Relaxed structures from a DFT study of one Fe atom on free-standing monolayer 1H-MoS2 with a 21.8° tilt boundary of pentagons and heptagons, with Mo-Mo bonds

They can include metastable forms and reference structures, such as a clean host or a free molecule. Learned potentials proposed many of the starting structures, and made any amorphous part.

A slab (FeMo40S80, net moment 2 μB), relaxed in r2SCAN+rVV10:
121
Lattice="16.932 0 0 0 20.971 0 0 0 17" pbc="T T F"
S 4.82 9.436 6.826
S 13.275 9.448 6.807
S 4.822 11.533 6.826
S 13.275 11.523 6.807
S 3.604 1.433 6.879
S 12.136 1.441 6.883
S 9.012 2.28 6.895
S 6.093 3.3 6.934
S 2.985 4.43 6.94
S 11.471 4.423 6.939
S 8.446 5.471 6.905
S 5.453 6.46 6.906
S 13.935 6.511 6.945
S 2.387 7.43 6.887
S 10.85 7.427 6.876
S 7.875 8.708 6.947
S 1.891 10.485 6.913
S 10.366 10.486 6.889
S 7.877 12.264 6.946
S 2.388 13.54 6.887
S 10.851 13.544 6.876
S 5.454 14.509 6.907
S 13.936 14.46 6.945
S 8.447 15.501 6.905
S 2.986 16.54 6.941
S 11.471 16.549 6.939
S 6.093 17.671 6.934
S 9.013 18.691 6.895
S 3.604 19.537 6.879
S 12.137 19.53 6.883
S 6.548 0 6.97
S 0.531 2.357 6.961
S 14.576 3.346 6.97
S 16.923 5.491 6.951
S 16.354 8.697 6.955
S 16.354 12.274 6.955
S 16.924 15.48 6.951
S 14.577 17.624 6.97
S 0.532 18.613 6.961
S 15.121 0 7.093
Mo 4.638 0 8.493
Mo 13.145 0 8.507
Mo 1.895 1.239 8.522
Mo 10.407 1.166 8.473
Mo 7.24 1.818 8.469
Mo 4.264 3.1 8.475
Mo 12.747 3.114 8.497
Mo 1.177 4.127 8.52
Mo 9.627 4.09 8.47
Mo 6.67 5.077 8.463
Mo 15.138 5.121 8.507
Mo 3.626 6.129 8.479
Mo 12.082 6.141 8.479
Mo 0.607 7.228 8.494
Mo 9.06 7.207 8.462
Mo 6.083 8.187 8.461
Mo 14.589 8.264 8.484
Mo 3.007 9.071 8.474
Mo 11.463 9.075 8.469
Mo 0.113 10.485 8.481
Mo 8.618 10.487 8.46
Mo 3.009 11.899 8.474
Mo 11.463 11.896 8.469
Mo 14.59 12.707 8.484
Mo 6.085 12.781 8.461
Mo 0.608 13.743 8.494
Mo 9.061 13.765 8.462
Mo 3.627 14.841 8.479
Mo 12.083 14.831 8.479
Mo 6.67 15.893 8.463
Mo 15.139 15.85 8.507
Mo 1.178 16.844 8.52
Mo 9.627 16.881 8.47
Mo 4.264 17.871 8.475
Mo 12.747 17.858 8.497
Mo 7.241 19.152 8.469
Mo 1.896 19.732 8.522
Mo 10.407 19.805 8.473
Mo 15.708 1.928 8.571
Mo 15.709 19.042 8.571
Fe 0.303 0 9.95
S 6.57 0 9.982
S 9.006 2.285 10.041
S 6.105 3.31 10.001
S 3.026 4.443 10.04
S 11.449 4.435 10.023
S 8.441 5.476 10.021
S 5.47 6.466 10.026
S 13.916 6.529 10.034
S 7.874 8.711 9.974
S 16.349 8.709 10.017
S 1.9 10.485 10.04
S 10.356 10.486 10.04
S 7.876 12.262 9.974
S 16.349 12.262 10.017
S 13.917 14.442 10.034
S 5.471 14.503 10.025
S 8.442 15.495 10.022
S 3.026 16.527 10.04
S 11.449 16.536 10.023
S 6.106 17.66 10.001
S 9.006 18.686 10.041
S 14.992 -0.001 10.093
S 12.089 1.45 10.099
S 3.637 1.472 10.097
S 14.532 3.388 10.074
S 16.917 5.519 10.066
S 2.404 7.44 10.077
S 10.836 7.434 10.062
S 4.832 9.436 10.105
S 13.261 9.449 10.147
S 4.834 11.532 10.105
S 13.261 11.522 10.147
S 2.405 13.53 10.077
S 10.837 13.537 10.062
S 16.918 15.452 10.066
S 14.533 17.583 10.074
S 3.638 19.498 10.097
S 12.09 19.521 10.099
S 0.53 2.364 10.193
S 0.531 18.607 10.193
